Relaxed surfaces of AlCl3 (Fddd)

Miller indices refer to the conventional cell with roughly a = 7.0 Å, b = 9.7 Å, c = 20.6 Å. A slab's termination, or an adsorbate's site, needn't be the most stable one. Unless it was free, the lattice is the bulk crystal's, which may come from another functional.

A (011) slab (12 Al and 36 Cl atoms), relaxed in r2SCAN:
48
Lattice="7.0727 0 0 0 11.4205 0 0 0 27.2074" pbc="T T F"
Cl 3.382 1.705 6.244
Cl 0.163 7.41 6.247
Cl 5.756 4.123 7.535
Cl 4.854 9.826 7.527
Al 4.029 2.974 7.752
Al 6.582 8.681 7.751
Cl 2.345 4.26 8.476
Cl 1.19 9.97 8.477
Cl 4.119 1.901 9.729
Cl 6.49 7.611 9.73
Cl 0.771 1.845 10.1
Cl 2.765 7.556 10.1
Al 2.474 3.323 10.624
Al 1.062 9.033 10.624
Cl 4.144 4.794 11.312
Cl 6.465 10.504 11.312
Cl 1.008 4.915 11.418
Cl 2.528 10.626 11.417
Al 0.865 0.69 12.118
Al 2.671 6.4 12.118
Cl 2.53 2.213 12.67
Cl 1.006 7.924 12.671
Cl 6.182 1.982 12.938
Cl 4.427 7.692 12.938
Cl 2.645 5.509 14.269
Cl 0.891 11.219 14.269
Cl 6.066 5.277 14.537
Cl 4.543 10.987 14.537
Al 6.207 1.09 15.089
Al 4.402 6.8 15.089
Cl 4.544 2.575 15.79
Cl 6.065 8.285 15.79
Cl 0.608 2.696 15.895
Cl 2.929 8.406 15.895
Al 6.011 4.167 16.583
Al 4.599 9.878 16.583
Cl 4.308 5.645 17.108
Cl 6.301 11.355 17.108
Cl 0.583 5.589 17.478
Cl 2.954 11.299 17.478
Cl 5.883 3.23 18.731
Cl 4.728 8.94 18.731
Al 0.491 4.519 19.456
Al 3.043 10.226 19.455
Cl 2.219 3.374 19.681
Cl 1.316 9.078 19.673
Cl 3.69 0.074 20.964
Cl 6.909 5.79 20.96

A (011) slab (12 Al and 36 Cl atoms), relaxed in r2SCAN:
48
Lattice="7.0727 0 0 0 11.4205 0 0 0 25.8356" pbc="T T F"
Cl 0 4.814 6.07
Cl 3.537 10.524 6.07
Cl 4.11 4.056 7.222
Cl 6.499 9.767 7.222
Al 6.003 5.4 7.775
Al 4.606 11.11 7.775
Cl 5.95 1.418 8.222
Cl 4.66 7.128 8.222
Cl 2.842 1.182 8.456
Cl 0.694 6.892 8.456
Al 4.241 2.828 9.138
Al 6.369 8.538 9.138
Cl 6.047 4.278 9.712
Cl 4.562 9.988 9.712
Cl 2.568 4.157 10.047
Cl 0.968 9.867 10.047
Cl 4.359 1.928 11.305
Cl 6.251 7.638 11.305
Cl 0.902 1.762 11.633
Cl 2.634 7.473 11.633
Al 2.622 3.249 12.171
Al 0.915 8.959 12.171
Cl 1.049 4.798 12.918
Cl 4.19 4.798 12.918
Cl 2.488 10.508 12.918
Cl 6.42 10.508 12.918
Al 0.915 0.637 13.665
Al 2.622 6.348 13.665
Cl 2.634 2.124 14.202
Cl 0.902 7.834 14.202
Cl 6.251 1.958 14.531
Cl 4.359 7.668 14.531
Cl 2.568 5.439 15.789
Cl 0.968 11.15 15.789
Cl 6.047 5.318 16.123
Cl 4.562 11.029 16.123
Al 6.369 1.058 16.698
Al 4.241 6.768 16.698
Cl 0.694 2.704 17.379
Cl 2.842 8.414 17.379
Cl 4.66 2.468 17.613
Cl 5.95 8.179 17.613
Al 6.003 4.196 18.061
Al 4.606 9.907 18.061
Cl 4.11 5.54 18.613
Cl 6.499 11.25 18.613
Cl 0 4.782 19.765
Cl 3.537 10.492 19.765

A (001) slab (8 Al and 24 Cl atoms), relaxed in r2SCAN:
32
Lattice="6.0464 0 0 -1.9097 5.7369 0 0 0 33.1103" pbc="T T F"
Cl 0.967 0.337 6.244
Cl 4.125 2.531 6.244
Al -0.477 1.434 7.25
Cl 4.565 0.193 8.842
Cl 0.527 2.675 8.842
Al -0.477 1.434 10.559
Cl 1.367 0.022 10.667
Cl 3.724 2.847 10.667
Cl 0.431 2.9 12.129
Cl 2.751 5.705 12.129
Al -1.432 4.303 12.251
Cl 3.699 3.036 13.976
Cl -0.517 5.569 13.976
Al -1.432 4.303 15.702
Cl 0.482 2.979 15.837
Cl 2.7 5.627 15.837
Cl 3.505 2.979 17.273
Cl -0.323 5.627 17.273
Al 1.591 4.303 17.408
Cl 0.676 3.036 19.135
Cl 2.506 5.569 19.135
Al 1.591 4.303 20.859
Cl 3.454 2.9 20.981
Cl -0.273 5.705 20.981
Cl 4.391 0.022 22.443
Cl 0.701 2.847 22.443
Al 2.546 1.434 22.551
Cl 1.542 0.193 24.269
Cl 3.55 2.675 24.269
Al 2.546 1.434 25.86
Cl 3.99 0.337 26.866
Cl 1.102 2.531 26.866

A (010) slab (12 Al and 36 Cl atoms), relaxed in r2SCAN:
48
Lattice="7.0727 0 0 -3.5364 10.3138 0 0 0 30.8356" pbc="T T F"
Cl 5.297 0.484 8.145
Cl 0.007 4.673 8.145
Cl 2.579 7.37 8.241
Cl -0.811 8.101 8.241
Al 1.608 5.689 9.003
Al 0.16 9.781 9.003
Cl 2.085 0.966 9.357
Cl 3.22 4.191 9.357
Cl 1.301 5.96 11.229
Cl 0.468 9.511 11.229
Al 2.421 0.896 11.662
Al 2.883 4.261 11.662
Cl 4.224 2.385 11.756
Cl 1.081 2.772 11.756
Cl 4.612 5.795 11.843
Cl -2.844 9.676 11.843
Cl 2.545 0.694 13.974
Cl 2.76 4.463 13.974
Cl 2.857 7.708 14.131
Cl -1.089 7.763 14.131
Al 4.479 6.009 14.154
Al -2.711 9.461 14.154
Cl 6.19 0.728 14.362
Cl -0.885 4.429 14.362
Cl 4.422 5.885 16.473
Cl -2.653 9.586 16.473
Al 6.247 0.853 16.681
Cl 0.679 2.606 16.705
Cl 4.625 2.551 16.705
Al -0.942 4.304 16.681
Cl 0.777 5.851 16.861
Cl 0.991 9.62 16.861
Cl 6.38 0.638 18.993
Cl -1.076 4.519 18.993
Cl 2.456 7.542 19.08
Cl -0.687 7.929 19.08
Al 0.653 6.053 19.174
Al 1.115 9.417 19.174
Cl 3.069 0.803 19.607
Cl 2.236 4.354 19.607
Cl 0.316 6.123 21.479
Cl 1.452 9.348 21.479
Al 3.376 0.533 21.832
Al 1.929 4.624 21.832
Cl 4.348 2.213 22.595
Cl 0.957 2.944 22.595
Cl 3.529 5.64 22.691
Cl -1.761 9.83 22.691

A (113) slab (12 Al and 36 Cl atoms), relaxed in r2SCAN:
48
Lattice="6.0464 0 0 -0.1586 13.4323 0 0 0 26.2909" pbc="T T F"
Cl 2.25 6.333 6.013
Cl 3.419 9.687 6.642
Cl 3.476 3.014 6.667
Cl 5.341 12.234 7.142
Al 2.511 4.746 7.316
Cl 2.283 13.182 7.985
Al 3.406 11.234 8.051
Cl 0.576 4.244 8.326
Cl 1.452 10.368 9.112
Al 0.378 12.373 9.14
Cl 3.392 5.384 9.287
Cl 5.637 1.043 9.445
Cl 4.507 11.267 10.02
Cl 2.418 2.477 10.544
Al 1.5 4.6 10.462
Cl 0.611 6.734 10.525
Cl 1.296 12.792 11.263
Al 0.543 1.474 11.504
Cl 5.695 3.635 11.463
Cl 3.423 8.202 11.659
Cl 2.427 5.132 12.519
Al 1.513 7.269 12.611
Cl 0.399 9.314 12.567
Cl 4.736 0.683 12.661
Cl 1.469 1.723 13.63
Cl 5.647 6.524 13.724
Al 4.534 8.569 13.679
Cl 3.619 10.707 13.771
Cl 2.623 7.636 14.632
Al 5.662 0.932 14.787
Cl 0.351 12.203 14.828
Cl 4.751 3.046 15.028
Cl 3.628 13.362 15.747
Cl 5.435 9.105 15.765
Al 4.546 11.239 15.829
Cl 1.54 4.571 16.271
Cl 0.568 1.363 16.846
Cl 2.654 10.455 17.004
Al 5.668 3.466 17.151
Cl 4.594 5.47 17.179
Cl 5.471 11.595 17.964
Al 2.641 4.605 18.239
Cl 3.764 2.657 18.306
Al 3.536 11.093 18.975
Cl 0.706 3.604 19.149
Cl 2.627 6.152 19.649
Cl 2.57 12.825 19.624
Cl 3.796 9.505 20.278
